Relaxed structures: P63/mmc Zr2InN(0001) on I4/mmm Ba4Sb2O(001)

15 cells of Zr2InN(0001) on 5 of Ba4Sb2O(001), with [25-70] along [2-10]; the film is strained by +1.1% and −2.7% in the plane and +0.6% along its normal. The learned potential PET-MAD placed the film on the substrate, for up to three pairs of terminations. DFT then relaxed up to 6 Å on each side of the interface, with the rest of the substrate held and the rest of the film rigid, and the same atoms of each slab alone.

The interface (60 Ba, 30 In, 30 N, 15 O, 30 Sb and 60 Zr atoms), relaxed in r2SCAN+rVV10:
225
Lattice="5.2513 10.5025 0 -10.5025 5.2513 0 0 0 53.76" pbc="T T F"
Ba 0 0.003 7.231
Ba -5.252 5.254 7.231
Ba 0 5.254 7.231
Ba -5.252 10.506 7.231
Ba 0 10.506 7.231
Sb -2.625 2.626 7.798
Sb -7.876 7.878 7.798
Sb -2.625 7.878 7.798
Sb 2.627 7.878 7.798
Sb -2.625 13.129 7.798
O -10.497 5.254 9.867
O -5.246 5.254 9.867
O 0.006 5.254 9.867
O -5.246 10.505 9.867
O 0.005 10.505 9.867
Ba -5.249 2.629 10.218
Ba 0.003 2.629 10.218
Ba -7.879 5.251 10.215
Ba -2.628 5.251 10.215
Ba 2.623 5.251 10.215
Ba -5.249 7.88 10.218
Ba 0.003 7.88 10.218
Ba -2.628 10.502 10.215
Ba 2.623 10.502 10.215
Ba -5.249 13.131 10.218
Sb -2.626 2.626 12.852
Sb -7.877 7.877 12.852
Sb -2.626 7.877 12.852
Sb 2.626 7.877 12.852
Sb -2.626 13.128 12.852
Ba 0 0 13.452
Ba -5.251 5.251 13.452
Ba 0 5.251 13.452
Ba -5.251 10.502 13.452
Ba 0 10.502 13.452
Ba -2.626 2.626 16.351
Ba -7.877 7.877 16.351
Ba -2.626 7.877 16.351
Ba 2.626 7.877 16.351
Ba -2.626 13.128 16.351
Sb 0 0 16.951
Sb -5.251 5.251 16.951
Sb 0 5.251 16.951
Sb -5.251 10.502 16.951
Sb 0 10.502 16.951
Ba -5.251 2.626 19.459
O -2.626 2.626 19.459
Ba 0 2.626 19.459
Ba -7.877 5.251 19.459
Ba -2.626 5.251 19.459
Ba 2.626 5.251 19.459
O -7.877 7.877 19.459
Ba -5.251 7.877 19.459
O -2.626 7.877 19.459
Ba 0 7.877 19.459
O 2.626 7.877 19.459
Ba -2.626 10.502 19.459
Ba 2.626 10.502 19.459
Ba -5.251 13.128 19.459
O -2.626 13.128 19.459
Sb 0 0 21.968
Sb -5.251 5.251 21.968
Sb 0 5.251 21.968
Sb -5.251 10.502 21.968
Sb 0 10.502 21.968
Ba -2.626 2.626 22.567
Ba -7.877 7.877 22.567
Ba -2.626 7.877 22.567
Ba 2.626 7.877 22.567
Ba -2.626 13.128 22.567
Ba 0 0 25.467
Ba -5.251 5.251 25.467
Ba 0 5.251 25.467
Ba -5.251 10.502 25.467
Ba 0 10.502 25.467
Sb -2.626 2.626 26.066
Sb -7.877 7.877 26.066
Sb -2.626 7.877 26.066
Sb 2.626 7.877 26.066
Sb -2.626 13.128 26.066
O -5.254 5.247 28.218
O -0.012 5.274 28.325
O -5.227 15.738 28.275
Ba -7.872 5.23 28.354
Ba -2.628 5.249 28.429
Ba -5.246 7.912 28.385
O -5.267 10.523 28.36
O 0.004 10.49 28.376
Ba -5.204 2.604 28.505
Ba 0.004 2.625 28.544
Ba -5.279 13.102 28.517
Ba 2.576 5.262 28.599
Ba 0.012 7.904 28.556
Ba -2.616 10.527 28.617
Ba 2.67 10.48 28.568
Ba -10.096 5.09 31.198
Ba -5.385 5.42 31.16
Sb -2.806 7.823 31.19
Sb -2.42 13.146 31.246
Sb -2.246 2.268 31.313
Ba -0.407 5.37 31.263
Ba -5.281 10.255 31.298
Ba 0.056 10.712 31.331
Sb 2.685 7.991 31.403
Sb -8.28 8.216 31.424
Zr 0.002 2.514 33.871
Zr -3.173 3.247 33.934
Zr 2.12 4.97 33.942
Zr 3.141 10.561 33.883
Zr -6.304 3.9 34.03
Zr -7.325 7.061 34.001
Zr 1.039 8.129 33.998
Zr -2.077 8.854 33.965
Zr -3.159 11.942 33.991
Zr -6.276 12.679 34
Zr -1.008 5.669 34.121
Zr -4.177 6.384 34.058
Zr -5.234 9.563 34.136
Zr 0.009 11.238 34.138
Zr -4.204 15.125 34.12
N -1.742 1.94 35.197
N 2.467 6.838 35.231
N -4.888 2.642 35.295
N 0.376 4.368 35.291
N -2.791 5.078 35.301
N -5.928 5.773 35.325
N -9.114 6.516 35.264
N -0.693 7.553 35.297
N -3.819 8.247 35.289
N -7.012 8.94 35.274
N 4.536 9.301 35.308
N 1.42 9.98 35.311
N -1.757 10.692 35.335
N -2.789 13.812 35.274
N -4.891 11.413 35.359
Zr -0.372 0.672 36.503
Zr -1.396 3.777 36.511
Zr -4.541 4.498 36.527
Zr -7.7 5.205 36.535
Zr 0.729 6.255 36.543
Zr -2.437 6.96 36.541
Zr -5.603 7.654 36.542
Zr -8.754 8.349 36.506
Zr 2.8 8.703 36.514
Zr -6.679 10.815 36.541
Zr 1.781 11.86 36.517
Zr -1.4 12.562 36.548
Zr -4.539 13.263 36.547
Zr -0.346 9.387 36.55
Zr -3.49 10.1 36.554
In -0.028 2.508 39.014
In -3.179 3.208 39.014
In -6.33 3.909 39.014
In 2.072 4.959 39.014
In -1.078 5.659 39.014
In -4.229 6.359 39.014
In -7.38 7.059 39.014
In 1.022 8.11 39.014
In -2.129 8.81 39.014
In -5.279 9.51 39.014
In 3.123 10.56 39.014
In -0.028 11.26 39.014
In -3.179 11.961 39.014
In -6.33 12.661 39.014
In -4.229 15.111 39.014
Zr -0.347 0.652 41.493
Zr -1.398 3.803 41.493
Zr -4.548 4.503 41.493
Zr -7.699 5.203 41.493
Zr 0.703 6.253 41.493
Zr -2.448 6.953 41.493
Zr -5.599 7.654 41.493
Zr -8.749 8.354 41.493
Zr 2.804 8.704 41.493
Zr -0.347 9.404 41.493
Zr -3.498 10.104 41.493
Zr -6.649 10.804 41.493
Zr 1.753 11.855 41.493
Zr -1.398 12.555 41.493
Zr -4.548 13.255 41.493
N -1.748 1.935 42.773
N -4.899 2.635 42.773
N 0.352 4.386 42.773
N -2.799 5.086 42.773
N -5.949 5.786 42.773
N -9.1 6.486 42.773
N 2.453 6.836 42.773
N -0.698 7.537 42.773
N -3.849 8.237 42.773
N -7 8.937 42.773
N 4.553 9.287 42.773
N 1.402 9.987 42.773
N -1.748 10.687 42.773
N -4.899 11.387 42.773
N -2.799 13.838 42.773
Zr 0.003 2.52 44.008
Zr -3.148 3.22 44.008
Zr -6.298 3.921 44.008
Zr 2.104 4.971 44.008
Zr -1.047 5.671 44.008
Zr -4.198 6.371 44.008
Zr -7.348 7.071 44.008
Zr 1.054 8.121 44.008
Zr -2.097 8.822 44.008
Zr -5.248 9.522 44.008
Zr 3.154 10.572 44.008
Zr 0.003 11.272 44.008
Zr -3.148 11.972 44.008
Zr -6.298 12.673 44.008
Zr -4.198 15.123 44.008
In -0.33 0.654 46.517
In -1.38 3.805 46.517
In -4.531 4.505 46.517
In -7.682 5.205 46.517
In 0.72 6.256 46.517
In -2.431 6.956 46.517
In -5.581 7.656 46.517
In -8.732 8.356 46.517
In 2.821 8.706 46.517
In -0.33 9.406 46.517
In -3.481 10.107 46.517
In -6.632 10.807 46.517
In 1.77 11.857 46.517
In -1.38 12.557 46.517
In -4.531 13.257 46.517

The strained slab of P63/mmc Zr2InN(0001) alone (30 In, 30 N and 60 Zr atoms), relaxed in r2SCAN+rVV10:
120
Lattice="5.2513 10.5025 0 -10.5025 5.2513 0 0 0 25.6" pbc="T T F"
Zr -0.001 2.523 6.578
Zr -3.152 3.223 6.578
Zr -6.303 3.923 6.578
Zr 2.099 4.974 6.578
Zr -1.051 5.674 6.578
Zr -4.202 6.374 6.578
Zr -7.353 7.074 6.578
Zr 1.049 8.124 6.578
Zr -2.102 8.825 6.578
Zr -5.252 9.525 6.578
Zr 3.15 10.575 6.578
Zr -0.001 11.275 6.578
Zr -3.152 11.975 6.578
Zr -6.303 12.675 6.578
Zr -4.202 15.126 6.578
N -1.745 1.942 7.83
N -4.896 2.642 7.83
N 0.356 4.392 7.83
N -2.795 5.093 7.83
N -5.946 5.793 7.83
N -9.097 6.493 7.83
N 2.456 6.843 7.83
N -0.695 7.543 7.83
N -3.845 8.243 7.83
N -6.996 8.944 7.83
N 4.557 9.294 7.83
N 1.406 9.994 7.83
N -1.745 10.694 7.83
N -4.896 11.394 7.83
N -2.795 13.845 7.83
Zr -0.35 0.656 9.059
Zr -1.401 3.807 9.059
Zr -4.551 4.507 9.059
Zr -7.702 5.207 9.059
Zr 0.7 6.258 9.059
Zr -2.451 6.958 9.059
Zr -5.602 7.658 9.059
Zr -8.752 8.358 9.059
Zr 2.8 8.708 9.059
Zr -0.35 9.408 9.059
Zr -3.501 10.108 9.059
Zr -6.652 10.809 9.059
Zr 1.75 11.859 9.059
Zr -1.401 12.559 9.059
Zr -4.551 13.259 9.059
In -0.025 2.515 11.541
In -3.176 3.215 11.541
In -6.327 3.916 11.541
In 2.075 4.966 11.541
In -1.075 5.666 11.541
In -4.226 6.366 11.541
In -7.377 7.066 11.541
In 1.025 8.117 11.541
In -2.126 8.817 11.541
In -5.277 9.517 11.541
In 3.126 10.567 11.541
In -0.025 11.267 11.541
In -3.176 11.967 11.541
In -6.327 12.668 11.541
In -4.226 15.118 11.541
Zr -0.344 0.659 14.02
Zr -1.395 3.81 14.02
Zr -4.545 4.51 14.02
Zr -7.696 5.21 14.02
Zr 0.706 6.26 14.02
Zr -2.445 6.96 14.02
Zr -5.596 7.661 14.02
Zr -8.746 8.361 14.02
Zr 2.806 8.711 14.02
Zr -0.344 9.411 14.02
Zr -3.495 10.111 14.02
Zr -6.646 10.811 14.02
Zr 1.756 11.861 14.02
Zr -1.395 12.562 14.02
Zr -4.545 13.262 14.02
N -1.746 1.942 15.3
N -4.896 2.642 15.3
N 0.355 4.393 15.3
N -2.796 5.093 15.3
N -5.947 5.793 15.3
N -9.097 6.493 15.3
N 2.456 6.843 15.3
N -0.695 7.543 15.3
N -3.846 8.244 15.3
N -6.997 8.944 15.3
N 4.556 9.294 15.3
N 1.405 9.994 15.3
N -1.745 10.694 15.3
N -4.896 11.394 15.3
N -2.796 13.845 15.3
Zr 0.006 2.527 16.535
Zr -3.145 3.227 16.535
Zr -6.295 3.927 16.535
Zr 2.107 4.978 16.535
Zr -1.044 5.678 16.535
Zr -4.195 6.378 16.535
Zr -7.346 7.078 16.535
Zr 1.056 8.128 16.535
Zr -2.094 8.829 16.535
Zr -5.245 9.529 16.535
Zr 3.157 10.579 16.535
Zr 0.006 11.279 16.535
Zr -3.145 11.979 16.535
Zr -6.295 12.68 16.535
Zr -4.195 15.13 16.535
In -0.327 0.661 19.044
In -1.377 3.812 19.044
In -4.528 4.512 19.044
In -7.679 5.212 19.044
In 0.723 6.263 19.044
In -2.428 6.963 19.044
In -5.579 7.663 19.044
In -8.729 8.363 19.044
In 2.824 8.713 19.044
In -0.327 9.413 19.044
In -3.478 10.114 19.044
In -6.629 10.814 19.044
In 1.773 11.864 19.044
In -1.378 12.564 19.044
In -4.528 13.264 19.044

The interface (60 Ba, 30 In, 30 N, 15 O, 30 Sb and 60 Zr atoms), relaxed in r2SCAN+rVV10:
225
Lattice="5.2513 10.5025 0 -10.5025 5.2513 0 0 0 53.76" pbc="T T F"
Ba 0 0.003 7.067
Ba -5.252 5.254 7.067
Ba 0 5.254 7.067
Ba -5.252 10.506 7.067
Ba 0 10.506 7.067
Sb -2.625 2.626 7.634
Sb -7.876 7.878 7.634
Sb -2.625 7.878 7.634
Sb 2.627 7.878 7.634
Sb -2.625 13.129 7.634
O -10.497 5.254 9.703
O -5.246 5.254 9.703
O 0.006 5.254 9.703
O -5.246 10.505 9.703
O 0.005 10.505 9.703
Ba -5.249 2.629 10.054
Ba 0.003 2.629 10.054
Ba -7.879 5.251 10.052
Ba -2.628 5.251 10.052
Ba 2.623 5.251 10.052
Ba -5.249 7.88 10.054
Ba 0.003 7.88 10.054
Ba -2.628 10.502 10.052
Ba 2.623 10.502 10.052
Ba -5.249 13.131 10.054
Sb -2.626 2.626 12.688
Sb -7.877 7.877 12.688
Sb -2.626 7.877 12.688
Sb 2.626 7.877 12.688
Sb -2.626 13.128 12.688
Ba 0 0 13.288
Ba -5.251 5.251 13.288
Ba 0 5.251 13.288
Ba -5.251 10.502 13.288
Ba 0 10.502 13.288
Ba -2.626 2.626 16.188
Ba -7.877 7.877 16.188
Ba -2.626 7.877 16.188
Ba 2.626 7.877 16.188
Ba -2.626 13.128 16.188
Sb 0 0 16.787
Sb -5.251 5.251 16.787
Sb 0 5.251 16.787
Sb -5.251 10.502 16.787
Sb 0 10.502 16.787
Ba -5.251 2.626 19.296
O -2.626 2.626 19.296
Ba 0 2.626 19.296
Ba -7.877 5.251 19.296
Ba -2.626 5.251 19.296
Ba 2.626 5.251 19.296
O -7.877 7.877 19.296
Ba -5.251 7.877 19.296
O -2.626 7.877 19.296
Ba 0 7.877 19.296
O 2.626 7.877 19.296
Ba -2.626 10.502 19.296
Ba 2.626 10.502 19.296
Ba -5.251 13.128 19.296
O -2.626 13.128 19.296
Sb 0 0 21.804
Sb -5.251 5.251 21.804
Sb 0 5.251 21.804
Sb -5.251 10.502 21.804
Sb 0 10.502 21.804
Ba -2.626 2.626 22.404
Ba -7.877 7.877 22.404
Ba -2.626 7.877 22.404
Ba 2.626 7.877 22.404
Ba -2.626 13.128 22.404
Ba 0 0 25.303
Ba -5.251 5.251 25.303
Ba 0 5.251 25.303
Ba -5.251 10.502 25.303
Ba 0 10.502 25.303
Sb -2.626 2.626 25.903
Sb -7.877 7.877 25.903
Sb -2.626 7.877 25.903
Sb 2.626 7.877 25.903
Sb -2.626 13.128 25.903
O -0.018 0.008 28.138
O -0.002 5.246 28.123
O 0.009 10.473 28.101
O -5.233 5.257 28.174
O -5.239 10.5 28.214
Ba -0.018 2.629 28.344
Ba -7.885 5.248 28.338
Ba -2.622 5.262 28.334
Ba -5.255 7.879 28.341
Ba 0.018 7.859 28.338
Ba 2.623 10.48 28.306
Ba -0.011 13.111 28.325
Ba -7.878 10.459 28.371
Ba -2.598 10.535 28.382
Ba -5.217 13.13 28.368
Sb -2.729 2.619 30.885
Sb -7.904 7.767 30.93
Sb 2.724 7.77 30.888
Sb -2.625 7.957 30.906
Sb -2.551 13.216 30.99
Ba -5.203 5.194 31.289
Ba -5.246 10.497 31.342
Ba -0.127 0.129 31.364
Ba 0.188 10.328 31.44
Ba -0.069 5.255 31.453
In -3.796 2.804 34.027
In -8.079 6.832 34.023
In 3.444 7.26 34.026
In -2.744 8.494 33.951
In -7.012 3.547 34.087
In -0.648 2.342 34.299
In -1.946 5.378 34.336
In 0.317 7.821 34.293
In 2.51 10.311 34.293
In -3.925 11.709 34.339
In 1.501 4.734 34.37
In -4.993 6.209 34.43
In -5.946 9.2 34.409
In -0.878 11.032 34.445
In -4.917 14.837 34.442
Zr 1.104 2.847 36.795
Zr -2.081 3.534 36.784
Zr -5.206 4.23 36.751
Zr -8.343 4.951 36.752
Zr 0.027 5.993 36.809
Zr -3.123 6.717 36.799
Zr -6.294 7.402 36.839
Zr 2.137 8.447 36.769
Zr -1.028 9.135 36.806
Zr -4.147 9.841 36.796
Zr -7.301 10.564 36.816
Zr 4.239 10.912 36.841
Zr 1.09 11.601 36.781
Zr -2.088 12.326 36.811
Zr -5.231 12.997 36.821
N 0.734 9.734 38.043
N -2.421 1.687 38.058
N -0.318 4.118 38.057
N -3.479 4.842 38.051
N -6.596 5.508 38.062
N -9.744 6.224 38.058
N 1.782 6.585 38.053
N -1.359 7.277 38.06
N -4.53 7.986 38.066
N -7.668 8.714 38.066
N 3.883 9.043 38.063
N -2.411 10.45 38.068
N -5.54 11.118 38.07
N -0.313 12.889 38.053
N -3.48 13.613 38.056
Zr -0.66 2.269 39.317
Zr -3.811 2.97 39.317
Zr -6.961 3.67 39.317
Zr 1.441 4.72 39.317
Zr -1.71 5.42 39.317
Zr -4.861 6.12 39.317
Zr -8.011 6.821 39.317
Zr 3.541 7.171 39.317
Zr 0.391 7.871 39.317
Zr -2.76 8.571 39.317
Zr -5.911 9.271 39.317
Zr 2.491 10.321 39.317
Zr -0.66 11.021 39.317
Zr -3.811 11.722 39.317
Zr -4.861 14.872 39.317
In 1.128 2.865 41.797
In -2.023 3.565 41.797
In -5.174 4.265 41.797
In -8.324 4.965 41.797
In 0.078 6.016 41.797
In -3.073 6.716 41.797
In -6.224 7.416 41.797
In 2.178 8.466 41.797
In -0.973 9.166 41.797
In -4.123 9.866 41.797
In -7.274 10.567 41.797
In 4.279 10.917 41.797
In 1.128 11.617 41.797
In -2.023 12.317 41.797
In -5.174 13.017 41.797
Zr -0.665 2.264 44.273
Zr -3.816 2.964 44.273
Zr -6.967 3.664 44.273
Zr 1.435 4.714 44.273
Zr -1.715 5.415 44.273
Zr -4.866 6.115 44.273
Zr -8.017 6.815 44.273
Zr 3.536 7.165 44.273
Zr 0.385 7.865 44.273
Zr -2.766 8.565 44.273
Zr -5.916 9.266 44.273
Zr 2.486 10.316 44.273
Zr -0.665 11.016 44.273
Zr -3.816 11.716 44.273
Zr -4.866 14.867 44.273
N -2.412 1.68 45.477
N -0.312 4.131 45.477
N -3.463 4.831 45.477
N -6.613 5.531 45.477
N -9.764 6.231 45.477
N 1.789 6.581 45.477
N -1.362 7.282 45.477
N -4.513 7.982 45.477
N -7.664 8.682 45.477
N 3.889 9.032 45.477
N 0.738 9.732 45.477
N -2.412 10.432 45.477
N -5.563 11.133 45.477
N -0.312 12.883 45.477
N -3.463 13.583 45.477
Zr 1.105 2.849 46.782
Zr -2.046 3.549 46.782
Zr -5.197 4.25 46.782
Zr -8.348 4.95 46.782
Zr 0.055 6 46.782
Zr -3.096 6.7 46.782
Zr -6.247 7.401 46.782
Zr 2.155 8.451 46.782
Zr -0.996 9.151 46.782
Zr -4.147 9.851 46.782
Zr -7.297 10.551 46.782
Zr 4.255 10.901 46.782
Zr 1.105 11.601 46.782
Zr -2.046 12.302 46.782
Zr -5.197 13.002 46.782

The strained slab of P63/mmc Zr2InN(0001) alone (30 In, 30 N and 60 Zr atoms), relaxed in r2SCAN+rVV10:
120
Lattice="5.2513 10.5025 0 -10.5025 5.2513 0 0 0 25.6" pbc="T T F"
In -0.692 2.234 6.536
In -3.843 2.934 6.536
In -6.994 3.635 6.536
In 1.408 4.685 6.536
In -1.742 5.385 6.536
In -4.893 6.085 6.536
In -8.044 6.785 6.536
In 3.509 7.135 6.536
In 0.358 7.836 6.536
In -2.793 8.536 6.536
In -5.943 9.236 6.536
In 2.459 10.286 6.536
In -0.692 10.986 6.536
In -3.843 11.687 6.536
In -4.893 14.837 6.536
Zr 1.074 2.826 9.048
Zr -2.077 3.526 9.048
Zr -5.228 4.226 9.048
Zr -8.378 4.927 9.048
Zr 0.024 5.977 9.048
Zr -3.127 6.677 9.048
Zr -6.278 7.377 9.048
Zr 2.124 8.427 9.048
Zr -1.026 9.127 9.048
Zr -4.177 9.828 9.048
Zr -7.328 10.528 9.048
Zr 4.225 10.878 9.048
Zr 1.074 11.578 9.048
Zr -2.077 12.278 9.048
Zr -5.228 12.978 9.048
N -2.419 1.661 10.327
N -0.319 4.112 10.327
N -3.469 4.812 10.327
N -6.62 5.512 10.327
N -9.771 6.213 10.327
N 1.782 6.563 10.327
N -1.369 7.263 10.327
N -4.52 7.963 10.327
N -7.67 8.663 10.327
N 3.882 9.013 10.327
N 0.732 9.713 10.327
N -2.419 10.414 10.327
N -5.57 11.114 10.327
N -0.319 12.864 10.327
N -3.469 13.564 10.327
Zr -0.663 2.247 11.58
Zr -3.814 2.947 11.58
Zr -6.965 3.647 11.58
Zr 1.438 4.698 11.58
Zr -1.713 5.398 11.58
Zr -4.864 6.098 11.58
Zr -8.015 6.798 11.58
Zr 3.538 7.148 11.58
Zr 0.387 7.848 11.58
Zr -2.764 8.549 11.58
Zr -5.914 9.249 11.58
Zr 2.488 10.299 11.58
Zr -0.663 10.999 11.58
Zr -3.814 11.699 11.58
Zr -4.864 14.85 11.58
In 1.125 2.842 14.06
In -2.026 3.542 14.06
In -5.177 4.243 14.06
In -8.328 4.943 14.06
In 0.074 5.993 14.06
In -3.077 6.693 14.06
In -6.227 7.394 14.06
In 2.175 8.444 14.06
In -0.976 9.144 14.06
In -4.127 9.844 14.06
In -7.278 10.544 14.06
In 4.275 10.894 14.06
In 1.125 11.595 14.06
In -2.026 12.295 14.06
In -5.177 12.995 14.06
Zr -0.668 2.241 16.536
Zr -3.819 2.942 16.536
Zr -6.97 3.642 16.536
Zr 1.432 4.692 16.536
Zr -1.719 5.392 16.536
Zr -4.869 6.092 16.536
Zr -8.02 6.793 16.536
Zr 3.533 7.143 16.536
Zr 0.382 7.843 16.536
Zr -2.769 8.543 16.536
Zr -5.92 9.243 16.536
Zr 2.482 10.293 16.536
Zr -0.668 10.994 16.536
Zr -3.819 11.694 16.536
Zr -4.869 14.845 16.536
N -2.416 1.658 17.74
N -0.315 4.109 17.74
N -3.466 4.809 17.74
N -6.617 5.509 17.74
N -9.767 6.209 17.74
N 1.785 6.559 17.74
N -1.365 7.259 17.74
N -4.516 7.96 17.74
N -7.667 8.66 17.74
N 3.886 9.01 17.74
N 0.735 9.71 17.74
N -2.416 10.41 17.74
N -5.566 11.11 17.74
N -0.315 12.861 17.74
N -3.466 13.561 17.74
Zr 1.102 2.827 19.045
Zr -2.049 3.527 19.045
Zr -5.2 4.227 19.045
Zr -8.351 4.928 19.045
Zr 0.051 5.978 19.045
Zr -3.1 6.678 19.045
Zr -6.25 7.378 19.045
Zr 2.152 8.428 19.045
Zr -0.999 9.129 19.045
Zr -4.15 9.829 19.045
Zr -7.301 10.529 19.045
Zr 4.252 10.879 19.045
Zr 1.101 11.579 19.045
Zr -2.049 12.279 19.045
Zr -5.2 12.979 19.045
